Relaxed point defects in Bi2Mg4O9 (P-3c1)

Each is one defect in a periodic cell, named by the atoms that it adds and removes. Nearby atoms may have rearranged, and its site needn't be the most stable one. Unless it was free, the lattice is the bulk crystal's, which may come from another functional.

Ru in place of one Bi atom (Bi15Mg32O72Ru, atomic moments summing to 2.8 μB), loosely relaxed in r2SCAN:
120
Lattice="10.5745 0 0 5.2872 9.1578 0 0 0 14.2295" pbc="T T T"
Mg 5.294 3.052 0.246
Mg 10.574 3.011 0.257
Mg 13.265 7.647 0.257
Mg 7.906 7.659 0.255
O 3.406 0.142 1.182
O 8.91 0.129 1.203
O 0.956 1.384 1.203
O 6.397 1.56 1.183
O 3.449 2.841 1.183
O 8.759 2.872 1.182
O 11.322 4.695 1.194
O 6.034 4.755 1.184
O 3.719 6.143 1.182
O 8.991 6.17 1.194
O 11.434 7.452 1.192
O 6.018 7.647 1.199
Bi 5.304 0.004 1.996
Bi 2.651 4.568 1.997
Bi 7.929 4.584 1.997
Ru 5.296 9.156 2.099
Mg 2.608 1.478 2.653
Mg 8 1.513 2.653
Mg 10.582 6.105 2.665
Mg 5.274 6.166 2.654
O 6.881 0.006 3.543
O 4.499 1.359 3.548
O 9.853 1.352 3.494
O 1.863 3.201 3.543
O 7.158 3.209 3.548
O 4.226 4.587 3.548
O 7.139 5.949 3.542
O 15.061 7.849 3.493
O 6.831 9.114 3.494
O 9.509 4.58 3.552
O 12.439 5.938 3.553
O 9.796 7.796 3.553
Mg 10.585 3.044 4.438
Mg 5.294 3.052 4.44
Mg 7.927 7.632 4.438
Mg 13.232 7.639 4.438
Bi 5.296 0.001 5.111
Bi 2.652 4.576 5.112
Bi 7.937 4.578 5.111
Bi 5.294 9.152 5.079
O 6.124 1.712 5.922
O 11.412 1.705 5.912
O 3.718 3.004 5.922
O 9.007 3 5.913
O 6.04 4.44 5.922
O 11.329 4.44 5.92
O 8.767 6.289 5.92
O 14.057 6.293 5.914
O 6.357 7.584 5.913
O 11.649 7.585 5.921
O 8.681 9.02 5.914
O 13.975 9.024 5.913
Mg 2.646 1.524 6.876
Mg 7.942 1.524 6.876
Mg 5.294 6.11 6.876
Mg 10.582 6.105 6.878
Mg 10.582 3.048 7.343
Mg 5.293 3.053 7.347
Mg 7.933 7.633 7.343
Mg 13.229 7.634 7.343
O 1.902 0.138 8.305
O 7.189 0.139 8.302
O 4.228 1.572 8.301
O 9.515 1.574 8.305
O 1.822 2.869 8.302
O 7.109 2.871 8.301
O 4.544 4.717 8.301
O 9.831 4.717 8.302
O 6.871 6.152 8.302
O 12.159 6.151 8.302
O 4.465 7.448 8.306
O 9.753 7.45 8.302
Bi 0.006 0.001 9.121
Bi 5.295 0.002 9.12
Bi 2.65 4.577 9.119
Bi 7.936 4.581 9.12
Mg 2.649 1.523 9.78
Mg 7.941 1.528 9.78
Mg 5.292 6.108 9.78
Mg 10.581 6.105 9.78
O 3.728 0.003 10.678
O 9.007 0.002 10.68
O 0.794 1.363 10.68
O 6.088 1.363 10.682
O 3.433 3.21 10.682
O 8.717 3.223 10.678
O 6.36 4.586 10.682
O 11.644 4.574 10.681
O 3.435 5.933 10.677
O 8.722 5.95 10.681
O 6.079 7.795 10.68
O 11.375 7.793 10.681
Mg 10.571 3.049 11.573
Mg 5.294 3.052 11.576
Mg 7.939 7.642 11.572
Mg 13.233 7.625 11.573
Bi 0.006 0 12.245
Bi 2.637 4.568 12.24
Bi 7.933 4.595 12.24
Bi 10.595 9.154 12.24
O 9.743 1.718 13.033
O 14.799 7.573 13.032
O 7.2 9.024 13.032
O 4.476 1.706 13.052
O 6.869 3.019 13.052
O 12.148 2.988 13.066
O 4.535 4.434 13.052
O 9.827 4.439 13.056
O 7.098 6.306 13.066
O 12.401 6.285 13.056
O 9.515 7.591 13.054
O 12.496 9.021 13.065
Mg 2.656 1.511 13.989
Mg 7.948 1.538 13.99
Mg 5.278 6.108 13.99
Mg 10.582 6.106 14.004

Ru in place of one Bi atom (Bi15Mg32O72Ru, charge +2, atomic moments summing to 0.9 μB), loosely relaxed in r2SCAN:
120
Lattice="10.5745 0 0 5.2872 9.1578 0 0 0 14.2295" pbc="T T T"
Mg 5.288 3.056 0.246
Mg 10.516 3.103 0.186
Mg 13.222 7.569 0.199
Mg 7.977 7.652 0.204
O 3.381 0.153 1.194
O 6.408 1.546 1.179
O 3.422 2.82 1.185
O 8.753 2.841 1.187
O 11.313 4.695 1.182
O 6.032 4.775 1.184
O 3.731 6.142 1.195
O 8.986 6.161 1.181
O 11.424 7.443 1.177
O 5.96 7.735 1.192
O 8.941 0.001 1.308
O 0.867 1.319 1.297
Bi 2.636 4.56 1.998
Bi 7.928 4.581 1.998
Bi 10.592 9.148 1.996
Ru 10.568 0.01 2.098
Mg 2.699 1.495 2.727
Mg 7.929 1.556 2.7
Mg 5.258 6.078 2.705
Mg 10.577 6.099 2.659
O 9.817 1.308 3.476
O 4.535 1.358 3.549
O 1.842 3.179 3.524
O 7.139 3.226 3.547
O 4.209 4.552 3.547
O 9.5 4.573 3.54
O 12.44 5.929 3.542
O 7.134 5.956 3.528
O 9.796 7.796 3.541
O 4.552 7.862 3.482
O 6.804 9.12 3.479
O 12.181 9.149 3.525
Mg 10.58 3.06 4.444
Mg 7.939 7.611 4.439
Mg 13.216 7.629 4.442
Mg 5.294 3.048 4.464
Bi 0.016 0.003 5.131
Bi 2.647 4.573 5.112
Bi 7.935 4.577 5.114
Bi 10.583 9.149 5.113
O 6.122 1.702 5.916
O 11.423 1.72 5.891
O 3.713 3.001 5.914
O 9.008 2.987 5.89
O 6.04 4.439 5.916
O 11.323 4.438 5.909
O 8.766 6.29 5.909
O 14.068 6.299 5.883
O 6.36 7.573 5.896
O 11.655 7.577 5.909
O 8.665 9.023 5.885
O 13.971 9.022 5.888
Mg 2.656 1.526 6.883
Mg 7.934 1.528 6.877
Mg 5.291 6.098 6.879
Mg 10.58 6.103 6.876
Mg 7.939 7.631 7.35
Mg 5.292 3.05 7.354
Mg 10.576 3.055 7.351
Mg 13.224 7.624 7.35
O 1.889 0.137 8.293
O 7.191 0.136 8.292
O 4.226 1.568 8.295
O 9.52 1.564 8.29
O 1.817 2.864 8.297
O 7.11 2.87 8.293
O 4.538 4.715 8.292
O 9.822 4.718 8.293
O 12.16 6.14 8.291
O 6.867 6.154 8.293
O 4.467 7.456 8.293
O 9.757 7.456 8.29
Bi 0.003 0 9.131
Bi 5.298 0.004 9.112
Bi 2.648 4.571 9.115
Bi 7.928 4.581 9.109
Mg 2.648 1.519 9.772
Mg 7.939 1.531 9.766
Mg 5.285 6.106 9.768
Mg 10.578 6.103 9.767
O 3.727 0.007 10.679
O 8.998 0.001 10.685
O 0.789 1.363 10.696
O 6.094 1.363 10.674
O 3.424 3.199 10.68
O 8.707 3.221 10.679
O 6.35 4.592 10.672
O 11.634 4.566 10.673
O 3.433 5.925 10.674
O 8.717 5.958 10.668
O 6.082 7.793 10.689
O 11.38 7.788 10.671
Mg 10.557 3.053 11.548
Mg 13.231 7.61 11.547
Mg 5.289 3.053 11.559
Mg 7.946 7.647 11.55
Bi 7.919 4.619 12.207
Bi 13.193 4.552 12.213
Bi 5.282 9.149 12.225
Bi 10.614 9.147 12.209
O 4.517 1.696 13.048
O 6.85 3.063 13.048
O 9.809 4.45 13.032
O 12.389 6.268 13.039
O 9.52 7.601 13.04
O 9.739 1.672 13.114
O 12.13 2.976 13.083
O 4.5 4.41 13.056
O 7.089 6.323 13.071
O 14.802 7.574 13.057
O 7.16 9.044 13.105
O 12.506 9.018 13.076
Mg 2.732 1.53 13.925
Mg 7.881 1.593 13.925
Mg 5.256 6.059 13.941
Mg 10.573 6.108 13.98

Zr in place of one Bi atom (Bi15Mg32O72Zr, charge -1), loosely relaxed in r2SCAN:
120
Lattice="10.5745 0 0 5.2872 9.1578 0 0 0 14.2295" pbc="T T T"
Mg 5.289 3.051 0.237
Mg 10.595 3.025 0.255
Mg 7.899 7.627 0.255
Mg 13.233 7.66 0.256
O 3.405 0.131 1.177
O 8.727 0.15 1.159
O 1.058 1.525 1.158
O 6.348 1.583 1.189
O 3.487 2.867 1.189
O 8.759 2.881 1.177
O 6.03 4.705 1.189
O 11.329 4.714 1.186
O 3.702 6.143 1.178
O 8.996 6.148 1.187
O 6.081 7.483 1.156
O 11.405 7.451 1.186
Zr 0.002 0 1.931
Bi 5.293 0.008 2.003
Bi 2.651 4.569 2.004
Bi 7.922 4.576 2.002
Mg 2.6 1.494 2.655
Mg 7.982 1.502 2.656
Mg 10.576 6.104 2.662
Mg 5.284 6.159 2.655
O 4.494 1.362 3.558
O 9.798 1.377 3.559
O 1.854 3.21 3.555
O 7.15 3.208 3.558
O 4.223 4.584 3.558
O 9.507 4.579 3.558
O 7.144 5.947 3.554
O 12.431 5.941 3.558
O 9.79 7.792 3.558
O 15.059 7.795 3.559
O 6.87 9.141 3.559
O 12.155 9.155 3.555
Mg 5.289 3.051 4.442
Mg 13.25 7.63 4.45
Mg 10.56 3.026 4.45
Mg 7.918 7.657 4.45
Bi 5.289 9.157 5.042
Bi 2.64 4.572 5.107
Bi 7.931 4.585 5.107
Bi 10.583 9.154 5.108
O 6.12 1.708 5.926
O 11.394 1.698 5.938
O 3.71 3.002 5.927
O 8.988 3.025 5.948
O 6.036 4.443 5.927
O 11.322 4.441 5.929
O 8.763 6.289 5.929
O 14.036 6.268 5.948
O 6.351 7.599 5.938
O 11.643 7.581 5.929
O 8.703 9.018 5.949
O 13.982 9.015 5.938
Mg 2.633 1.52 6.868
Mg 7.943 1.518 6.868
Mg 5.29 6.118 6.868
Mg 10.576 6.104 6.877
Mg 10.577 3.045 7.339
Mg 5.288 3.051 7.341
Mg 7.925 7.632 7.339
Mg 13.224 7.635 7.339
O 1.902 0.138 8.312
O 7.179 0.137 8.302
O 4.221 1.576 8.304
O 9.505 1.578 8.311
O 1.817 2.873 8.302
O 7.101 2.867 8.304
O 4.543 4.715 8.303
O 9.832 4.714 8.305
O 6.868 6.148 8.302
O 12.152 6.156 8.305
O 4.457 7.442 8.312
O 9.743 7.445 8.306
Bi 0.001 0 9.114
Bi 5.284 0 9.116
Bi 2.646 4.583 9.117
Bi 7.934 4.576 9.115
Mg 2.643 1.528 9.775
Mg 7.93 1.523 9.775
Mg 5.291 6.105 9.775
Mg 10.576 6.105 9.776
O 8.997 -0.001 10.666
O 0.789 1.366 10.666
O 6.072 1.365 10.67
O 3.434 3.217 10.671
O 8.722 3.212 10.67
O 6.358 4.575 10.671
O 11.645 4.582 10.671
O 3.433 5.947 10.669
O 8.721 5.939 10.67
O 6.077 7.791 10.666
O 11.359 7.793 10.671
O 8.996 9.156 10.67
Mg 5.288 3.052 11.57
Mg 10.581 3.052 11.57
Mg 7.929 7.626 11.57
Mg 13.216 7.636 11.57
Bi 0 -0.001 12.222
Bi 5.279 0 12.229
Bi 2.649 4.586 12.228
Bi 7.936 4.57 12.23
O 4.45 1.712 13.039
O 9.743 1.717 13.02
O 6.867 2.996 13.039
O 12.157 3.012 13.032
O 4.546 4.447 13.039
O 9.832 4.439 13.04
O 7.106 6.28 13.033
O 12.389 6.293 13.041
O 9.505 7.581 13.04
O 14.79 7.577 13.019
O 7.192 9.019 13.018
O 12.462 9.021 13.032
Mg 2.626 1.529 14.016
Mg 7.938 1.507 14.017
Mg 5.302 6.119 14.017
Mg 10.576 6.105 14.002

Zr in place of one Bi atom (Bi15Mg32O72Zr, charge +1), loosely relaxed in r2SCAN:
120
Lattice="10.5745 0 0 5.2872 9.1578 0 0 0 14.2295" pbc="T T T"
Mg 5.295 3.074 0.227
Mg 10.599 3.084 0.219
Mg 13.225 7.663 0.238
Mg 8.053 7.678 0.255
O 3.502 0.212 1.084
O 3.496 2.927 1.148
O 8.628 0.171 1.155
O 1.049 1.581 1.157
O 6.346 1.631 1.204
O 8.784 2.872 1.211
O 11.376 4.744 1.169
O 6.051 4.847 1.199
O 3.813 6.242 1.223
O 9.028 6.15 1.201
O 11.425 7.456 1.186
Zr 10.409 0.232 1.936
O 6.597 7.858 1.911
Bi 5.33 0.013 1.99
Bi 2.694 4.628 1.99
Bi 7.943 4.587 2.015
Mg 2.677 1.543 2.508
Mg 7.883 1.557 2.674
Mg 10.59 6.094 2.653
Mg 5.302 6.159 2.802
O 6.987 8.74 3.083
O 4.472 1.346 3.54
O 1.885 3.197 3.522
O 9.818 7.782 3.543
O 6.866 0.017 3.569
O 9.842 1.367 3.567
O 7.131 3.204 3.564
O 4.232 4.59 3.573
O 9.512 4.565 3.569
O 7.157 5.887 3.613
O 12.436 5.93 3.554
O 15.016 7.854 3.582
Mg 10.596 3.043 4.44
Mg 5.274 3.033 4.455
Mg 7.99 7.532 4.471
Mg 13.168 7.608 4.462
Bi 7.931 4.527 5.142
Bi 2.638 4.551 5.114
Bi 10.553 9.147 5.114
Bi 15.728 9.092 5.151
O 11.421 1.621 5.831
O 6.093 1.694 5.928
O 3.699 2.981 5.923
O 9.002 2.954 5.933
O 6.03 4.415 5.94
O 11.316 4.397 5.922
O 14.026 6.268 5.935
O 6.342 7.565 5.868
O 11.606 7.563 5.924
O 8.631 8.992 5.865
O 8.747 6.248 5.951
O 13.876 9.01 5.961
Mg 2.633 1.492 6.861
Mg 7.892 1.521 6.913
Mg 5.274 6.077 6.883
Mg 10.559 6.08 6.884
Mg 5.268 3.037 7.356
Mg 10.552 3.038 7.357
Mg 7.918 7.615 7.352
Mg 13.183 7.613 7.367
O 1.873 0.121 8.284
O 7.167 0.126 8.318
O 4.201 1.545 8.282
O 9.501 1.555 8.298
O 1.797 2.848 8.272
O 7.082 2.866 8.316
O 4.524 4.705 8.302
O 9.802 4.704 8.309
O 6.844 6.148 8.304
O 12.127 6.135 8.296
O 4.448 7.445 8.285
O 9.729 7.444 8.297
Bi 7.91 4.577 9.127
Bi 13.195 4.563 9.09
Bi 10.559 9.147 9.118
Bi 15.85 9.143 9.115
Mg 2.633 1.517 9.756
Mg 7.918 1.523 9.79
Mg 5.268 6.104 9.774
Mg 10.553 6.106 9.776
O 3.414 3.214 10.642
O 3.694 0.003 10.677
O 6.062 1.365 10.664
O 11.354 1.365 10.664
O 8.693 3.223 10.685
O 6.344 4.602 10.696
O 11.622 4.577 10.651
O 13.987 5.947 10.664
O 8.696 5.956 10.688
O 6.061 7.795 10.69
O 11.346 7.791 10.672
O 14.282 9.15 10.685
Mg 5.279 3.054 11.549
Mg 10.55 3.06 11.552
Mg 7.92 7.645 11.586
Mg 13.201 7.634 11.566
Bi 5.283 0.009 12.225
Bi 10.573 0.026 12.233
Bi 7.928 4.611 12.25
Bi 13.191 4.577 12.191
O 4.464 1.731 13.008
O 9.731 1.727 13.038
O 12.135 3.008 13.002
O 4.506 4.409 13.011
O 9.831 4.464 13.04
O 12.428 6.292 13.049
O 9.521 7.579 13.029
O 12.466 9.027 13.025
O 6.862 3.046 13.066
O 7.09 6.323 13.12
O 14.862 7.621 13.14
O 7.156 9.012 13.1
Mg 2.645 1.566 13.949
Mg 5.234 6.001 13.889
Mg 7.909 1.539 13.995
Mg 10.605 6.118 13.986

Zr in place of one Bi atom (Bi15Mg32O72Zr, atomic moments summing to 0.9 μB), loosely relaxed in r2SCAN:
120
Lattice="10.5745 0 0 5.2872 9.1578 0 0 0 14.2295" pbc="T T T"
Mg 5.291 3.049 0.225
Mg 10.587 3.045 0.241
Mg 7.908 7.627 0.245
Mg 13.227 7.645 0.237
O 3.396 0.134 1.183
O 8.718 0.139 1.166
O 1.058 1.542 1.161
O 6.353 1.578 1.192
O 3.476 2.86 1.191
O 8.761 2.874 1.183
O 6.026 4.706 1.191
O 11.327 4.717 1.187
O 3.71 6.151 1.183
O 8.995 6.152 1.188
O 11.408 7.45 1.187
O 6.087 7.488 1.181
Zr 0.006 0.012 1.952
Bi 5.289 0.004 1.998
Bi 2.649 4.577 1.998
Bi 7.922 4.578 2
Mg 2.625 1.501 2.668
Mg 7.966 1.518 2.674
Mg 5.286 6.141 2.661
Mg 10.573 6.103 2.667
O 1.852 3.21 3.548
O 12.153 9.155 3.55
O 4.5 1.361 3.558
O 9.798 1.363 3.566
O 7.148 3.215 3.558
O 4.218 4.582 3.555
O 9.503 4.579 3.556
O 7.143 5.946 3.556
O 12.43 5.937 3.558
O 9.793 7.795 3.557
O 15.057 7.796 3.565
O 6.869 9.141 3.562
Mg 10.561 3.035 4.449
Mg 5.29 3.053 4.445
Mg 7.928 7.643 4.454
Mg 13.227 7.63 4.452
Bi 5.292 -0.001 5.117
Bi 10.564 0.006 5.082
Bi 2.641 4.572 5.115
Bi 7.931 4.581 5.116
O 6.12 1.71 5.924
O 11.407 1.704 5.925
O 3.711 3.002 5.923
O 8.993 3.017 5.94
O 6.034 4.444 5.925
O 11.322 4.44 5.924
O 8.76 6.291 5.926
O 14.044 6.28 5.932
O 6.346 7.595 5.928
O 11.641 7.582 5.927
O 8.691 9.02 5.936
O 13.965 9.017 5.932
Mg 2.641 1.522 6.877
Mg 7.937 1.524 6.876
Mg 5.291 6.112 6.876
Mg 10.574 6.104 6.878
Mg 10.578 3.05 7.345
Mg 5.289 3.052 7.346
Mg 7.926 7.631 7.345
Mg 13.22 7.637 7.346
O 1.901 0.136 8.306
O 7.182 0.138 8.301
O 4.223 1.574 8.302
O 9.51 1.575 8.303
O 1.817 2.871 8.3
O 7.102 2.868 8.303
O 4.541 4.716 8.3
O 9.829 4.716 8.3
O 6.867 6.149 8.301
O 12.154 6.152 8.297
O 4.457 7.445 8.306
O 9.745 7.446 8.301
Bi 2.646 4.581 9.109
Bi 7.935 4.576 9.112
Bi 5.289 9.157 9.101
Bi 10.573 9.156 9.11
Mg 2.644 1.526 9.775
Mg 7.931 1.524 9.776
Mg 5.29 6.104 9.775
Mg 10.576 6.105 9.775
O 9.004 0 10.668
O 0.788 1.362 10.668
O 6.073 1.361 10.67
O 3.433 3.216 10.669
O 8.721 3.212 10.67
O 6.359 4.577 10.67
O 11.647 4.58 10.669
O 3.433 5.943 10.668
O 8.72 5.94 10.67
O 6.077 7.794 10.666
O 11.362 7.793 10.669
O 9 9.157 10.67
Mg 5.289 3.051 11.562
Mg 10.579 3.053 11.563
Mg 7.932 7.627 11.566
Mg 13.218 7.633 11.563
Bi 2.649 4.584 12.228
Bi 7.935 4.572 12.227
Bi 5.291 9.154 12.227
Bi 10.571 9.154 12.229
O 4.458 1.708 13.039
O 9.75 1.708 13.036
O 6.867 3.001 13.039
O 12.157 3.009 13.034
O 4.542 4.442 13.042
O 9.83 4.44 13.038
O 7.107 6.28 13.038
O 12.39 6.289 13.04
O 9.508 7.583 13.043
O 14.796 7.58 13.03
O 7.189 9.017 13.028
O 12.468 9.02 13.035
Mg 2.637 1.524 13.995
Mg 7.931 1.516 14.006
Mg 5.301 6.11 14.007
Mg 10.574 6.105 13.995

In in place of one Bi atom (Bi15InMg32O72, charge -2), loosely relaxed in r2SCAN:
120
Lattice="10.5745 0 0 5.2872 9.1578 0 0 0 14.2295" pbc="T T T"
Mg 5.288 3.052 0.227
Mg 10.606 3.01 0.278
Mg 7.88 7.625 0.28
Mg 13.24 7.677 0.279
O 3.417 0.128 1.165
O 8.649 0.16 1.151
O 1.106 1.588 1.152
O 6.327 1.595 1.181
O 3.509 2.881 1.182
O 8.757 2.893 1.165
O 6.03 4.68 1.181
O 11.335 4.722 1.185
O 3.692 6.135 1.165
O 9 6.138 1.185
O 6.113 7.409 1.151
O 11.394 7.451 1.185
In 0.002 -0.001 1.901
Bi 5.295 0.015 2.003
Bi 2.656 4.564 2.003
Bi 7.915 4.575 2.003
Mg 2.552 1.474 2.628
Mg 8.022 1.47 2.628
Mg 5.291 6.211 2.627
Mg 10.576 6.104 2.657
O 6.863 0.001 3.561
O 4.483 1.363 3.557
O 9.788 1.408 3.589
O 1.86 3.214 3.562
O 7.154 3.199 3.558
O 4.229 4.593 3.558
O 9.511 4.581 3.563
O 7.144 5.94 3.561
O 12.427 5.942 3.563
O 9.79 7.788 3.563
O 15.036 7.77 3.59
O 6.903 9.134 3.59
Mg 5.288 3.051 4.428
Mg 10.566 3.026 4.458
Mg 13.246 7.634 4.457
Mg 7.916 7.651 4.458
Bi 0.002 -0.001 4.992
Bi 5.292 0 5.1
Bi 2.645 4.574 5.101
Bi 7.929 4.58 5.1
O 6.121 1.708 5.929
O 3.709 3.003 5.93
O 6.036 4.443 5.93
O 11.33 4.442 5.936
O 8.76 6.282 5.935
O 11.638 7.588 5.936
O 11.387 1.69 5.954
O 8.986 3.034 5.967
O 14.029 6.262 5.967
O 6.348 7.609 5.954
O 8.713 9.016 5.968
O 13.994 9.013 5.953
Mg 2.625 1.518 6.862
Mg 7.95 1.511 6.861
Mg 5.293 6.127 6.861
Mg 10.576 6.104 6.872
Mg 10.58 3.038 7.335
Mg 5.288 3.052 7.332
Mg 7.918 7.633 7.335
Mg 13.228 7.642 7.334
O 1.905 0.137 8.324
O 7.178 0.136 8.305
O 4.22 1.578 8.305
O 9.504 1.58 8.324
O 1.817 2.874 8.305
O 7.099 2.865 8.304
O 4.545 4.715 8.304
O 9.836 4.712 8.307
O 6.869 6.148 8.305
O 12.152 6.162 8.307
O 4.455 7.44 8.324
O 9.738 7.442 8.308
Bi 0.001 0 9.119
Bi 7.937 4.574 9.115
Bi 13.221 4.586 9.114
Bi 10.568 9.156 9.115
Mg 2.641 1.531 9.776
Mg 7.929 1.521 9.776
Mg 5.294 6.105 9.776
Mg 10.576 6.105 9.773
O 8.998 0.002 10.671
O 0.791 1.364 10.671
O 6.067 1.365 10.664
O 3.437 3.221 10.664
O 8.727 3.208 10.667
O 6.36 4.571 10.664
O 11.647 4.585 10.665
O 8.724 5.937 10.665
O 14.008 5.952 10.666
O 6.075 7.79 10.671
O 11.355 7.792 10.665
O 8.991 9.154 10.667
Mg 5.288 3.052 11.563
Mg 10.589 3.053 11.574
Mg 7.925 7.619 11.575
Mg 13.212 7.642 11.574
Bi 5.267 0.001 12.229
Bi 2.656 4.596 12.229
Bi 7.941 4.56 12.229
Bi 5.288 9.157 12.245
O 4.437 1.718 13.026
O 9.743 1.725 13.013
O 6.868 2.982 13.025
O 12.166 3.02 13.017
O 9.839 4.438 13.035
O 4.558 4.456 13.025
O 7.109 6.269 13.019
O 12.386 6.3 13.036
O 9.499 7.575 13.036
O 14.784 7.573 13.012
O 7.199 9.016 13.013
O 12.451 9.024 13.018
Mg 2.613 1.533 14.031
Mg 7.943 1.495 14.031
Mg 5.31 6.13 14.031
Mg 10.576 6.104 14.007

In in place of one Bi atom (Bi15InMg32O72, atomic moments summing to 1.7 μB), loosely relaxed in r2SCAN:
120
Lattice="10.5745 0 0 5.2872 9.1578 0 0 0 14.2295" pbc="T T T"
Mg 10.57 3.049 0.229
Mg 5.288 3.05 0.218
Mg 7.932 7.64 0.223
Mg 13.228 7.624 0.222
O 3.408 0.135 1.179
O 8.663 0.152 1.158
O 1.092 1.583 1.156
O 6.367 1.565 1.185
O 3.452 2.85 1.192
O 8.751 2.884 1.176
O 6.029 4.737 1.19
O 11.317 4.714 1.185
O 3.701 6.136 1.178
O 8.997 6.163 1.185
O 6.113 7.429 1.152
O 11.416 7.446 1.184
Bi 7.932 4.588 2.003
Bi 13.21 4.576 2.009
Bi 10.581 9.153 2.006
In 0.006 0.002 2.052
Mg 2.621 1.484 2.679
Mg 7.98 1.53 2.673
Mg 5.261 6.147 2.674
Mg 10.575 6.105 2.669
O 6.874 0.003 3.547
O 7.138 5.949 3.547
O 4.503 1.362 3.553
O 9.787 1.384 3.585
O 1.854 3.207 3.552
O 7.145 3.219 3.552
O 4.217 4.577 3.553
O 9.504 4.583 3.56
O 12.428 5.939 3.562
O 9.793 7.792 3.56
O 15.059 7.785 3.586
O 6.882 9.149 3.59
Mg 5.288 3.052 4.445
Mg 10.574 3.044 4.461
Mg 7.927 7.637 4.46
Mg 13.228 7.634 4.459
Bi 0.003 -0.001 5.083
Bi 5.296 0 5.112
Bi 2.643 4.572 5.115
Bi 7.929 4.583 5.115
O 6.123 1.713 5.922
O 11.398 1.704 5.944
O 3.713 3 5.924
O 8.994 3.017 5.937
O 6.031 4.442 5.922
O 11.322 4.439 5.927
O 8.761 6.29 5.925
O 14.042 6.278 5.937
O 6.354 7.591 5.943
O 11.645 7.584 5.925
O 8.695 9.018 5.938
O 13.976 9.017 5.942
Mg 2.639 1.522 6.875
Mg 7.939 1.522 6.875
Mg 5.29 6.112 6.875
Mg 10.576 6.105 6.876
Mg 5.289 3.051 7.346
Mg 7.927 7.631 7.349
Mg 13.222 7.635 7.349
Mg 10.578 3.048 7.351
O 1.902 0.137 8.31
O 7.182 0.139 8.3
O 4.221 1.574 8.299
O 9.507 1.577 8.311
O 1.818 2.869 8.301
O 7.103 2.867 8.3
O 4.542 4.716 8.299
O 9.829 4.715 8.3
O 6.866 6.149 8.3
O 12.153 6.153 8.298
O 4.457 7.443 8.309
O 9.746 7.445 8.299
Bi 0.001 -0.001 9.111
Bi 5.286 0 9.109
Bi 2.646 4.581 9.108
Bi 7.932 4.577 9.111
Mg 2.644 1.527 9.775
Mg 7.931 1.523 9.775
Mg 5.291 6.104 9.774
Mg 10.577 6.104 9.771
O 3.712 -0.001 10.67
O 9.002 0 10.673
O 0.788 1.361 10.674
O 6.074 1.363 10.667
O 3.434 3.216 10.667
O 8.72 3.212 10.672
O 6.357 4.576 10.667
O 11.646 4.58 10.663
O 3.434 5.942 10.669
O 8.722 5.939 10.663
O 6.075 7.794 10.672
O 11.36 7.793 10.663
Mg 5.288 3.051 11.555
Mg 10.581 3.055 11.558
Mg 7.933 7.624 11.557
Mg 13.215 7.631 11.556
Bi 2.644 4.58 12.221
Bi 7.933 4.578 12.22
Bi 5.287 9.155 12.231
Bi 10.574 9.156 12.222
O 4.46 1.709 13.038
O 9.748 1.707 13.046
O 6.862 3.007 13.039
O 12.153 3.009 13.028
O 4.537 4.436 13.04
O 9.829 4.44 13.034
O 7.107 6.284 13.03
O 12.388 6.288 13.033
O 9.51 7.581 13.033
O 14.795 7.582 13.039
O 7.185 9.015 13.035
O 12.467 9.017 13.027
Mg 2.642 1.518 13.977
Mg 7.93 1.526 13.981
Mg 5.287 6.104 13.98
Mg 10.576 6.104 13.988
